Relaxed structures from a DFT study of a vacancy of O in InGaZnO4 (P2/m)

They can include metastable forms and reference structures, such as a clean host or a free molecule. Learned potentials proposed many of the starting structures, and made any amorphous part.

A periodic cell (Ga24In24O95Zn24, charge +2), relaxed in HSE06:
167
Lattice="-9.4983 3.2922 -8.6329 -2.0037 -9.8765 8.6329 -7.7547 6.5843 8.6329" pbc="T T T"
O -11.442 4.915 -5.459
O -8.596 3.299 -5.336
In -10.495 3.277 -4.353
In -7.627 1.658 -4.333
In -10.492 0.024 -4.215
O -6.669 0.014 -3.315
O -12.379 3.282 -3.322
O -9.546 1.671 -3.171
O -9.538 -1.636 -3.145
Zn -12.43 3.297 -1.355
Zn -12.433 0.017 -1.27
Zn -6.697 -0.006 -1.324
Zn -6.701 3.298 -1.307
Zn -12.441 6.595 -1.319
Ga -15.31 8.228 -1.25
Ga -9.545 -1.639 -1.199
Ga -3.809 1.627 -1.227
Ga -9.553 1.66 -1.228
Ga -9.562 4.942 -1.248
O -4.711 -0.037 -1.061
O -10.442 -3.292 -1.023
O -10.455 0.014 -1.01
O -10.472 3.297 -1.002
O -7.7 -1.664 -0.903
O -7.717 1.642 -0.901
O -13.454 1.671 -0.861
O -13.459 4.924 -0.91
O -9.519 -4.945 0.931
O -3.81 -1.711 0.897
O -3.797 1.621 0.921
O -15.317 4.948 0.908
O -15.29 8.219 0.922
O -12.534 -3.323 1.013
O -6.756 -3.307 1.038
O -9.543 -1.626 0.974
O -6.778 -0.009 1.045
O -1.049 -0.048 1.041
O -9.537 1.653 0.989
O -6.793 3.305 1.042
O -9.565 4.938 0.978
O -12.533 6.613 1.007
O -12.537 -0.007 1.133
Ga -13.463 -1.678 1.192
Ga -7.684 -1.655 1.244
Ga -1.967 -1.686 1.221
Ga -7.679 1.646 1.225
Ga -13.446 1.66 1.229
O -12.541 3.318 1.172
Ga -13.468 4.977 1.178
Zn -10.562 -6.594 1.305
Ga -7.683 -4.939 1.264
Zn -10.551 -3.301 1.326
Zn -4.802 -0.032 1.297
Zn -16.328 6.587 1.307
Zn -4.832 -3.273 1.44
Zn -10.549 0.021 1.368
Zn -10.556 3.288 1.354
O -13.498 -1.742 3.139
O -13.519 5.053 3.135
O -7.688 -4.936 3.208
O -7.683 -1.672 3.188
O -1.949 -1.7 3.175
O -13.404 1.645 3.24
O -7.633 1.639 3.18
O -7.696 4.954 3.175
O -13.449 8.263 3.185
O -10.606 -3.282 3.314
O -4.813 -0.032 3.292
O -16.39 3.306 3.317
O -4.83 3.28 3.295
O -16.405 6.603 3.301
O -10.609 6.595 3.31
O -4.838 -3.332 3.378
O -10.632 0.106 3.433
O -10.635 3.182 3.43
In -12.587 -0.138 4.132
In -12.597 3.441 4.108
In -9.628 -4.939 4.319
In -12.507 -3.341 4.323
In -15.4 -1.665 4.327
In -9.62 -1.656 4.321
In -3.858 -1.659 4.328
In -6.693 -0.028 4.291
In -9.449 1.645 4.335
In -3.864 1.633 4.301
In -15.39 1.651 4.314
In -6.706 3.309 4.29
In -9.625 4.949 4.301
In -15.421 4.972 4.306
In -12.515 6.635 4.321
In -6.765 -6.573 4.361
In -6.759 -3.294 4.359
In -3.895 -4.943 4.475
O -8.669 -6.582 5.337
O -14.403 -3.306 5.325
O -8.664 -3.297 5.341
O -8.58 -0.051 5.279
O -14.366 -0.004 5.278
O -14.381 3.313 5.268
O -8.589 3.342 5.273
O -2.903 -6.606 5.392
O -11.558 -4.958 5.443
O -2.9 -3.271 5.388
O -11.581 -1.634 5.398
O -5.781 1.635 5.436
O -11.585 4.927 5.384
O -5.808 -8.226 5.457
O -5.827 -4.933 5.502
O -5.771 -1.653 5.463
O -17.293 1.627 5.459
O -9.87 1.642 7.057
Zn -8.708 -3.277 7.331
Ga -11.563 -1.622 7.348
Zn -14.444 0.009 7.28
Zn -8.72 0.02 7.273
Zn -14.445 3.285 7.273
Zn -8.72 3.267 7.266
Ga -11.564 4.905 7.334
Zn -8.695 6.562 7.304
Zn -2.938 -6.608 7.379
Ga -5.829 -4.935 7.445
Ga -5.809 -1.633 7.401
Ga -17.296 1.637 7.416
Ga -5.817 1.645 7.378
O -12.45 3.223 7.445
O -12.449 0.059 7.46
O -6.723 -6.6 7.603
O -12.453 -3.275 7.582
O -6.723 -3.267 7.618
O -18.221 -0.003 7.604
O -6.739 0.002 7.601
O -6.737 3.29 7.576
O -3.968 -8.263 7.714
O -9.732 -4.928 7.73
O -3.961 -4.924 7.733
O -15.467 -1.626 7.683
O -9.732 -1.618 7.69
O -15.449 1.648 7.681
Ga -11.55 1.642 7.719
O -9.73 4.911 7.677
O -5.816 -4.938 9.544
O -11.57 -1.595 9.542
O -5.793 -1.628 9.614
O -8.844 0.078 9.604
O -11.465 1.642 9.615
O -8.844 3.207 9.591
O -8.814 -3.255 9.672
O -14.514 0.011 9.664
Ga -3.955 -8.266 9.859
Zn -6.819 -6.601 9.939
Ga -9.713 -4.923 9.866
Zn -12.564 -3.271 9.947
Ga -15.453 -1.631 9.868
Ga -9.725 -1.613 9.869
Zn -6.828 -3.28 9.956
Zn -6.829 0.016 9.953
Zn -12.589 -0.028 10.076
Ga -9.662 1.644 10.159
O -9.708 -1.598 11.819
O -6.849 -3.291 11.946
O -12.597 0.029 12.015
O -9.707 1.646 11.983
In -8.76 -3.285 12.926
In -11.629 -1.646 12.98
In -8.748 -0.019 13.059
O -10.649 -3.293 13.947
O -7.801 -4.928 14.068

A periodic cell (Ga24In24O95Zn24), relaxed in HSE06:
167
Lattice="-9.4983 3.2922 -8.6329 -2.0037 -9.8765 8.6329 -7.7547 6.5843 8.6329" pbc="T T T"
O -11.478 4.939 -5.486
O -8.591 3.272 -5.368
In -10.516 3.274 -4.421
In -10.502 0 -4.306
In -7.625 1.649 -4.316
O -6.648 0.005 -3.319
O -12.376 3.294 -3.321
O -9.555 -1.643 -3.186
O -9.568 1.681 -3.195
Ga -9.567 4.938 -1.503
Zn -12.444 0.011 -1.319
Zn -6.697 0.009 -1.328
Zn -12.432 3.301 -1.323
Zn -6.724 3.32 -1.312
Zn -12.424 6.571 -1.326
Ga -9.551 -1.627 -1.239
Ga -9.554 1.675 -1.241
Ga -3.826 1.654 -1.238
Ga -15.286 8.22 -1.226
O -10.46 0.028 -1.051
O -10.463 -3.282 -1.031
O -4.721 -0.002 -1.042
O -10.434 3.365 -1.008
O -7.707 -1.641 -0.937
O -13.461 1.664 -0.935
O -7.715 1.655 -0.942
O -13.457 4.939 -0.943
O -9.534 -4.93 0.93
O -9.543 -1.61 0.915
O -3.805 -1.647 0.924
O -9.558 1.711 0.926
O -3.828 1.668 0.912
O -15.271 4.93 0.934
O -15.261 8.21 0.92
O -12.553 -3.278 1.045
O -6.793 -3.283 1.037
O -12.538 0.012 1.026
O -6.806 0.02 1.047
O -1.05 -0.001 1.038
O -12.486 3.305 1.038
O -6.849 3.341 1.041
O -12.475 6.562 1.043
Ga -7.687 -4.941 1.225
Ga -1.957 -1.658 1.22
Ga -13.465 -1.628 1.218
Ga -7.702 -1.635 1.245
Ga -13.432 1.667 1.239
Ga -7.713 1.676 1.248
Ga -13.421 4.936 1.243
Zn -10.549 -6.597 1.277
Zn -10.56 -3.27 1.279
Zn -4.813 -3.304 1.325
Zn -10.56 0.046 1.324
Zn -4.823 0.007 1.322
Zn -10.439 3.482 1.309
Zn -16.302 6.574 1.326
O -7.68 -4.941 3.174
O -1.965 -1.668 3.169
O -13.47 -1.619 3.169
O -7.704 -1.649 3.193
O -13.447 1.653 3.185
O -7.704 1.651 3.196
O -13.45 4.939 3.191
O -13.443 8.227 3.189
O -10.594 -3.272 3.269
O -4.858 -3.291 3.315
O -10.608 -0.001 3.314
O -4.854 -0.001 3.314
O -16.357 3.295 3.311
O -10.59 3.311 3.307
O -4.86 3.296 3.318
O -7.713 4.94 3.252
O -16.361 6.588 3.316
O -10.588 6.564 3.312
In -9.609 -4.939 4.224
In -12.521 -3.272 4.21
In -6.754 -6.588 4.327
In -3.88 -4.939 4.311
In -6.757 -3.291 4.327
In -15.386 -1.643 4.324
In -9.633 -1.65 4.325
In -3.885 -1.646 4.325
In -12.505 0.003 4.322
In -6.758 0.001 4.314
In -15.378 1.648 4.309
In -9.631 1.649 4.311
In -3.881 1.648 4.32
In -12.498 3.293 4.304
In -6.757 3.294 4.335
In -15.377 4.94 4.316
In -12.497 6.582 4.306
In -9.626 4.937 4.368
O -8.672 -6.564 5.312
O -2.903 -6.583 5.322
O -11.573 -4.939 5.288
O -14.379 -3.294 5.31
O -8.671 -3.316 5.317
O -2.904 -3.292 5.323
O -14.403 0.003 5.321
O -8.657 -0.004 5.32
O -14.4 3.292 5.316
O -8.657 3.274 5.346
O -5.808 -8.232 5.446
O -5.807 -4.937 5.443
O -11.574 -1.679 5.439
O -5.809 -1.645 5.449
O -11.557 1.643 5.443
O -5.805 1.642 5.445
O -17.308 1.65 5.45
O -11.564 4.935 5.452
Zn -2.95 -6.576 7.303
Zn -8.723 -3.318 7.326
Zn -14.439 -0.007 7.312
Zn -8.698 -0.01 7.31
Zn -14.444 3.295 7.305
Zn -8.694 3.278 7.331
Zn -8.699 6.588 7.329
Ga -5.821 -4.934 7.392
Ga -11.555 -1.674 7.395
Ga -5.811 -1.647 7.402
Ga -11.558 1.632 7.392
Ga -5.802 1.642 7.395
Ga -17.304 1.651 7.391
Ga -11.568 4.933 7.397
O -6.746 -6.573 7.574
O -12.434 -3.365 7.623
O -6.738 -3.29 7.585
O -18.209 -0.003 7.612
O -12.457 -0.024 7.589
O -6.72 0.001 7.599
O -12.466 3.278 7.596
O -6.711 3.285 7.597
O -3.979 -8.22 7.716
O -9.828 -4.937 7.696
O -3.974 -4.929 7.701
O -15.44 -1.664 7.701
O -9.717 -1.655 7.69
O -15.459 1.643 7.702
O -9.719 1.631 7.714
O -9.721 4.933 7.707
O -5.812 -4.935 9.549
O -11.558 -1.712 9.559
O -5.788 -1.659 9.561
O -11.553 1.624 9.571
O -8.844 -3.339 9.671
O -14.535 -0.008 9.665
O -8.801 -0.024 9.682
O -8.791 3.279 9.667
Ga -3.979 -8.221 9.836
Ga -9.931 -4.935 9.915
Zn -12.433 -3.489 9.945
Ga -15.414 -1.672 9.876
Ga -9.712 -1.676 9.883
Ga -9.707 1.629 9.877
Zn -6.87 -6.558 9.959
Zn -6.856 -3.303 9.955
Zn -12.557 -0.045 9.957
Zn -6.811 -0.008 9.952
O -9.707 -1.651 11.831
O -9.704 1.646 11.825
O -6.865 -3.288 11.947
O -12.608 -0.007 11.947
In -11.634 -1.651 12.947
In -8.759 0 12.947
In -8.759 -3.293 12.966
O -10.658 -3.275 13.984
O -7.796 -4.936 14.096

A periodic cell (Ga24In24O95Zn24, charge +2), relaxed in DD-r2SCAN (24.7% exact exchange):
167
Lattice="-9.4467 3.2725 -8.5453 -1.9887 -9.8174 8.5453 -7.7065 6.545 8.5453" pbc="T T T"
O -11.378 4.885 -5.421
O -8.55 3.28 -5.302
In -7.587 1.65 -4.307
In -10.437 3.256 -4.325
In -10.434 0.026 -4.18
O -6.636 0.016 -3.296
O -12.309 3.259 -3.301
O -9.483 -1.626 -3.125
O -9.492 1.663 -3.149
Zn -12.359 0.018 -1.26
Zn -6.661 0 -1.32
Zn -12.355 3.275 -1.347
Zn -6.663 3.277 -1.303
Zn -12.369 6.552 -1.311
Ga -9.495 -1.626 -1.194
Ga -3.79 1.62 -1.226
Ga -9.5 1.651 -1.218
Ga -9.511 4.908 -1.243
Ga -15.226 8.179 -1.248
O -4.689 -0.032 -1.062
O -10.383 -3.269 -1.025
O -10.397 0.015 -1.015
O -10.413 3.277 -1.002
O -7.66 -1.649 -0.906
O -7.675 1.634 -0.906
O -13.377 1.662 -0.864
O -13.382 4.89 -0.916
O -9.465 -4.913 0.907
O -3.79 -1.703 0.867
O -3.774 1.612 0.897
O -15.225 4.919 0.889
O -15.202 8.171 0.898
O -12.463 -3.302 0.987
O -6.716 -3.287 1.003
O -9.489 -1.612 0.955
O -6.742 -0.006 1.025
O -1.045 -0.048 1.011
O -9.483 1.643 0.962
O -6.755 3.283 1.023
O -9.51 4.904 0.96
O -12.462 6.573 0.979
O -12.462 -0.008 1.111
Ga -7.638 -4.908 1.225
Ga -13.384 -1.668 1.167
Ga -1.956 -1.675 1.182
Ga -7.639 -1.644 1.211
Ga -7.638 1.637 1.208
Ga -13.365 1.65 1.205
O -12.466 3.299 1.15
Ga -13.388 4.946 1.151
Zn -10.505 -6.552 1.268
Zn -10.493 -3.28 1.291
Zn -4.778 -0.031 1.258
Zn -10.494 3.264 1.338
Zn -16.237 6.548 1.266
Zn -4.804 -3.259 1.396
Zn -10.487 0.025 1.353
O -13.418 -1.732 3.095
O -7.636 -1.666 3.137
O -1.935 -1.695 3.118
O -7.604 1.629 3.145
O -7.65 4.928 3.124
O -13.439 5.024 3.089
O -13.37 8.216 3.132
O -7.642 -4.905 3.153
O -4.782 -0.032 3.237
O -13.325 1.635 3.196
O -4.799 3.259 3.244
O -16.316 6.565 3.245
O -10.544 -3.26 3.263
O -4.807 -3.315 3.32
O -16.299 3.286 3.261
O -10.548 6.557 3.256
O -10.565 0.114 3.4
O -10.568 3.154 3.396
In -12.511 -0.136 4.085
In -12.521 3.42 4.06
In -6.652 -0.028 4.226
In -3.84 1.622 4.243
In -6.666 3.29 4.227
In -15.333 4.943 4.242
In -9.567 4.922 4.241
In -6.724 -6.532 4.297
In -9.571 -4.91 4.258
In -12.433 -3.322 4.266
In -6.717 -3.275 4.3
In -15.309 -1.656 4.271
In -9.561 -1.648 4.265
In -3.834 -1.65 4.265
In -15.301 1.642 4.254
In -9.402 1.636 4.341
In -12.442 6.598 4.261
In -3.872 -4.912 4.418
O -8.513 -0.07 5.225
O -14.284 -0.003 5.216
O -14.301 3.296 5.203
O -8.525 3.342 5.219
O -2.886 -6.567 5.325
O -8.617 -6.543 5.269
O -14.318 -3.288 5.262
O -8.611 -3.281 5.275
O -2.883 -3.249 5.324
O -11.514 -1.629 5.335
O -11.518 4.905 5.318
O -5.773 -8.173 5.387
O -11.489 -4.93 5.377
O -5.794 -4.904 5.433
O -5.733 -1.643 5.394
O -17.193 1.617 5.391
O -5.746 1.625 5.369
O -9.83 1.632 6.901
Zn -8.653 -3.26 7.249
Zn -14.361 0.008 7.201
Zn -8.665 0.019 7.197
Zn -8.666 3.249 7.19
Zn -14.362 3.27 7.192
Zn -8.642 6.525 7.219
Zn -2.919 -6.567 7.296
Ga -11.498 -1.616 7.267
Ga -5.771 -1.623 7.316
Ga -17.198 1.628 7.33
Ga -5.779 1.634 7.293
O -12.378 3.205 7.35
Ga -11.5 4.88 7.25
Ga -5.794 -4.904 7.359
O -12.377 0.057 7.37
O -6.684 -6.558 7.516
O -12.378 -3.26 7.498
O -6.68 -3.246 7.53
O -18.115 -0.002 7.514
O -6.694 0.001 7.519
O -6.694 3.268 7.492
O -3.945 -8.212 7.619
O -9.676 -4.901 7.639
O -3.938 -4.893 7.637
O -15.378 -1.618 7.59
O -9.675 -1.611 7.596
O -15.361 1.64 7.588
Ga -11.486 1.633 7.605
O -9.675 4.885 7.581
O -5.777 -4.908 9.437
O -11.5 -1.584 9.427
O -5.752 -1.619 9.508
O -14.427 0.012 9.542
O -8.794 0.085 9.469
O -11.388 1.634 9.486
O -8.796 3.183 9.455
O -8.76 -3.235 9.556
Ga -3.928 -8.216 9.739
Ga -9.652 -4.894 9.746
Ga -15.359 -1.62 9.745
Ga -9.664 -1.603 9.742
Zn -6.778 -6.562 9.817
Zn -12.489 -3.253 9.821
Zn -6.786 -3.261 9.833
Zn -6.788 0.015 9.825
Zn -12.513 -0.021 9.943
Ga -9.604 1.636 10.038
O -9.645 -1.581 11.675
O -6.805 -3.272 11.807
O -9.646 1.638 11.846
O -12.518 0.034 11.869
In -8.705 -3.264 12.779
In -11.558 -1.633 12.827
In -8.693 -0.018 12.914
O -10.583 -3.267 13.791
O -7.752 -4.898 13.913

A periodic cell (Ga24In24O95Zn24), relaxed in DD-r2SCAN (24.7% exact exchange):
167
Lattice="-9.4467 3.2725 -8.5453 -1.9887 -9.8174 8.5453 -7.7065 6.545 8.5453" pbc="T T T"
O -11.414 4.908 -5.431
O -8.54 3.25 -5.316
In -10.455 3.253 -4.377
In -10.441 -0.001 -4.258
In -7.58 1.639 -4.269
O -6.609 0.005 -3.278
O -12.303 3.274 -3.281
O -9.513 1.672 -3.158
O -9.499 -1.634 -3.148
Ga -9.513 4.908 -1.485
Zn -12.369 0.011 -1.294
Zn -6.656 0.01 -1.303
Zn -12.354 3.281 -1.299
Zn -6.684 3.303 -1.288
Zn -12.347 6.531 -1.302
Ga -9.496 -1.616 -1.218
Ga -3.806 1.644 -1.217
Ga -9.501 1.667 -1.22
Ga -15.197 8.17 -1.205
O -10.401 -3.263 -1.015
O -10.397 0.029 -1.035
O -4.693 -0.002 -1.023
O -10.371 3.346 -0.997
O -7.662 -1.632 -0.925
O -7.672 1.646 -0.929
O -13.382 1.655 -0.923
O -13.378 4.909 -0.93
O -9.475 -4.9 0.926
O -9.485 -1.598 0.909
O -3.779 -1.638 0.919
O -9.502 1.705 0.922
O -3.805 1.659 0.907
O -15.177 4.899 0.929
O -15.167 8.159 0.915
O -12.479 -3.259 1.035
O -6.752 -3.263 1.026
O -12.463 0.012 1.014
O -6.766 0.021 1.036
O -1.043 -0.002 1.028
O -12.405 3.285 1.028
O -6.812 3.325 1.03
O -12.394 6.522 1.033
Ga -7.638 -4.912 1.21
Ga -13.384 -1.617 1.203
Ga -7.654 -1.625 1.23
Ga -1.942 -1.649 1.206
Ga -13.348 1.658 1.224
Ga -7.666 1.667 1.231
Ga -13.337 4.906 1.227
Zn -10.487 -6.559 1.258
Zn -4.785 -3.286 1.307
Zn -10.498 -3.249 1.26
Zn -10.498 0.049 1.306
Zn -4.795 0.007 1.304
Zn -10.37 3.473 1.294
Zn -16.206 6.534 1.308
O -7.631 -4.912 3.142
O -1.951 -1.661 3.137
O -13.389 -1.608 3.136
O -10.529 -3.25 3.233
O -7.656 -1.64 3.161
O -13.365 1.643 3.153
O -7.656 1.64 3.163
O -13.369 4.909 3.158
O -7.667 4.909 3.22
O -13.361 8.177 3.157
O -4.827 -3.272 3.281
O -10.544 -0.001 3.281
O -4.823 -0.002 3.28
O -16.26 3.275 3.277
O -10.525 3.291 3.277
O -4.829 3.275 3.284
O -16.264 6.548 3.282
O -10.523 6.523 3.281
In -9.551 -4.909 4.179
In -12.445 -3.252 4.167
In -6.712 -6.549 4.287
In -3.855 -4.91 4.27
In -6.715 -3.271 4.287
In -15.294 -1.634 4.283
In -9.574 -1.64 4.285
In -3.859 -1.637 4.285
In -12.429 0.002 4.282
In -6.715 0.001 4.273
In -15.286 1.638 4.268
In -9.572 1.639 4.271
In -3.855 1.637 4.28
In -12.422 3.273 4.263
In -6.715 3.274 4.293
In -15.285 4.91 4.275
In -9.567 4.907 4.334
In -12.421 6.542 4.265
O -11.502 -4.909 5.232
O -8.619 -6.524 5.265
O -2.883 -6.544 5.274
O -14.29 -3.274 5.261
O -8.618 -3.298 5.27
O -2.884 -3.273 5.276
O -14.317 0.003 5.273
O -8.603 -0.004 5.274
O -14.313 3.272 5.268
O -8.602 3.253 5.301
O -5.772 -8.184 5.398
O -5.77 -4.908 5.394
O -11.505 -1.67 5.389
O -5.773 -1.635 5.401
O -17.204 1.64 5.399
O -11.487 1.633 5.395
O -5.767 1.631 5.397
O -11.496 4.905 5.405
Zn -2.927 -6.537 7.24
Zn -14.349 -0.007 7.249
Zn -8.642 -0.012 7.248
Zn -14.355 3.276 7.242
Ga -5.785 -4.905 7.326
Zn -8.667 -3.302 7.262
Ga -11.487 -1.667 7.328
Ga -5.775 -1.638 7.336
Ga -17.2 1.641 7.324
Ga -11.488 1.62 7.327
Ga -5.764 1.631 7.329
Zn -8.637 3.257 7.27
Ga -11.499 4.903 7.333
Zn -8.642 6.548 7.268
O -6.704 -6.534 7.504
O -12.357 -3.347 7.547
O -6.696 -3.27 7.516
O -18.098 -0.004 7.541
O -12.379 -0.027 7.519
O -6.676 0 7.53
O -12.389 3.257 7.527
O -6.666 3.265 7.527
O -3.954 -8.171 7.64
O -9.77 -4.908 7.62
O -3.948 -4.9 7.624
O -15.346 -1.656 7.625
O -9.659 -1.647 7.616
O -15.366 1.633 7.626
O -9.66 1.62 7.64
O -9.661 4.903 7.63
O -5.772 -4.906 9.455
O -11.487 -1.708 9.467
O -5.746 -1.65 9.469
O -11.48 1.612 9.479
O -8.791 -3.324 9.574
O -14.445 -0.008 9.565
O -8.745 -0.025 9.584
O -8.735 3.259 9.568
Ga -3.95 -8.171 9.734
Ga -9.877 -4.906 9.813
Zn -12.349 -3.481 9.842
Zn -6.815 -3.284 9.848
Ga -15.314 -1.664 9.773
Ga -9.65 -1.668 9.778
Zn -6.767 -0.008 9.846
Ga -9.644 1.618 9.775
Zn -6.83 -6.518 9.853
Zn -12.48 -0.049 9.852
O -9.644 -1.642 11.71
O -9.641 1.636 11.705
O -6.819 -3.269 11.825
O -12.53 -0.008 11.825
In -8.702 -3.274 12.835
In -11.56 -1.642 12.818
In -8.701 -0.001 12.818
O -10.588 -3.255 13.85
O -7.745 -4.907 13.958

A periodic cell (Ga24In24O95Zn24, charge +2), relaxed in r2SCAN:
167
Lattice="-9.5138 3.2959 -8.5977 -2.0024 -9.8877 8.5977 -7.7605 6.5918 8.5977" pbc="T T T"
O -11.46 4.922 -5.457
O -8.61 3.304 -5.343
In -10.51 3.279 -4.354
In -7.641 1.661 -4.335
In -10.507 0.026 -4.206
O -6.683 0.015 -3.311
O -12.396 3.282 -3.317
O -9.557 1.676 -3.167
O -9.549 -1.638 -3.143
Zn -12.442 3.298 -1.354
Zn -12.446 0.019 -1.263
Zn -6.71 0.001 -1.327
Zn -6.712 3.299 -1.309
Zn -12.457 6.598 -1.316
Ga -15.335 8.237 -1.252
Ga -9.563 -1.636 -1.199
Ga -3.819 1.632 -1.23
Ga -9.569 1.663 -1.221
Ga -9.579 4.942 -1.247
O -4.729 -0.032 -1.062
O -10.461 -3.292 -1.026
O -10.475 0.015 -1.019
O -10.492 3.3 -1.004
O -7.711 -1.66 -0.909
O -7.726 1.646 -0.91
O -13.467 1.674 -0.87
O -13.472 4.923 -0.921
O -9.534 -4.948 0.911
O -3.823 -1.718 0.865
O -3.805 1.622 0.901
O -15.332 4.953 0.893
O -15.312 8.23 0.901
O -12.546 -3.324 0.989
O -6.756 -3.31 1
O -9.559 -1.622 0.959
O -6.787 -0.004 1.029
O -1.048 -0.048 1.013
O -9.554 1.654 0.962
O -6.799 3.304 1.027
O -9.581 4.938 0.963
O -12.545 6.617 0.98
O -12.542 -0.007 1.111
Ga -7.69 -4.943 1.227
Ga -13.476 -1.677 1.175
Ga -7.692 -1.655 1.215
Ga -1.97 -1.687 1.184
Ga -7.694 1.649 1.218
Ga -13.456 1.662 1.211
O -12.546 3.32 1.153
Ga -13.478 4.978 1.159
Zn -10.579 -6.599 1.271
Zn -10.566 -3.302 1.295
Zn -4.812 -0.031 1.262
Zn -10.568 3.287 1.347
Zn -16.35 6.594 1.269
Zn -4.838 -3.284 1.404
Zn -10.56 0.026 1.362
O -13.51 -1.739 3.115
O -1.95 -1.708 3.131
O -7.705 4.963 3.141
O -13.53 5.055 3.109
O -13.465 8.275 3.147
O -7.695 -4.94 3.167
O -7.691 -1.679 3.153
O -4.816 -0.032 3.249
O -13.421 1.646 3.213
O -7.667 1.64 3.168
O -10.618 -3.285 3.275
O -4.841 -3.34 3.336
O -16.415 3.309 3.271
O -4.832 3.282 3.257
O -16.431 6.611 3.255
O -10.621 6.606 3.267
O -10.636 0.114 3.415
O -10.639 3.177 3.411
In -12.596 -0.131 4.125
In -12.606 3.439 4.098
In -6.772 -6.578 4.323
In -9.638 -4.945 4.283
In -12.52 -3.345 4.292
In -6.765 -3.298 4.327
In -15.416 -1.667 4.296
In -9.628 -1.66 4.289
In -3.861 -1.662 4.291
In -6.7 -0.027 4.251
In -3.867 1.633 4.271
In -15.409 1.654 4.278
In -6.714 3.312 4.252
In -15.44 4.978 4.264
In -9.634 4.958 4.266
In -12.53 6.644 4.286
In -3.899 -4.946 4.447
In -9.477 1.647 4.391
O -14.407 3.319 5.243
O -8.678 -6.59 5.307
O -14.419 -3.311 5.302
O -8.672 -3.306 5.315
O -8.571 -0.077 5.269
O -14.389 -0.002 5.258
O -8.582 3.373 5.263
O -5.814 -8.231 5.423
O -2.905 -6.614 5.365
O -11.569 -4.966 5.412
O -2.903 -3.272 5.363
O -5.773 -1.655 5.431
O -11.591 -1.644 5.374
O -17.314 1.628 5.427
O -5.787 1.636 5.406
O -11.595 4.943 5.356
O -5.836 -4.939 5.47
O -9.9 1.644 6.925
Zn -8.727 0.02 7.248
Zn -14.464 3.293 7.241
Zn -8.728 3.272 7.241
Zn -2.94 -6.612 7.344
Zn -8.714 -3.284 7.296
Ga -11.579 -1.627 7.318
Zn -14.462 0.008 7.25
Ga -5.819 1.645 7.342
Ga -11.582 4.915 7.301
Zn -8.703 6.573 7.265
Ga -5.836 -4.939 7.408
Ga -5.812 -1.635 7.366
O -12.468 0.06 7.406
Ga -17.32 1.641 7.378
O -12.47 3.226 7.384
O -6.745 3.291 7.547
O -6.737 -6.605 7.569
O -12.47 -3.284 7.551
O -6.733 -3.27 7.583
O -15.482 -1.63 7.641
O -9.739 -1.624 7.649
O -18.248 -0.002 7.566
O -6.746 0.001 7.574
Ga -11.567 1.645 7.642
O -15.467 1.652 7.639
O -9.74 4.922 7.633
O -3.971 -8.27 7.668
O -9.741 -4.937 7.689
O -3.963 -4.927 7.685
O -5.819 -4.943 9.496
O -11.586 -1.592 9.478
O -8.852 0.09 9.515
O -11.47 1.646 9.539
O -8.854 3.202 9.501
O -8.817 -3.259 9.609
O -5.793 -1.631 9.563
O -14.52 0.011 9.592
Ga -3.955 -8.274 9.796
Ga -9.719 -4.93 9.803
Ga -15.465 -1.633 9.799
Ga -9.732 -1.614 9.796
Zn -6.826 -6.61 9.873
Zn -12.576 -3.276 9.877
Zn -6.833 -3.284 9.89
Zn -6.835 0.015 9.88
Zn -12.6 -0.019 10.002
Ga -9.671 1.648 10.096
O -9.714 -1.591 11.741
O -6.853 -3.296 11.871
O -12.605 0.036 11.936
O -9.715 1.65 11.917
In -8.766 -3.287 12.856
In -11.639 -1.644 12.905
In -8.754 -0.018 12.992
O -10.657 -3.289 13.882
O -7.806 -4.933 14.002
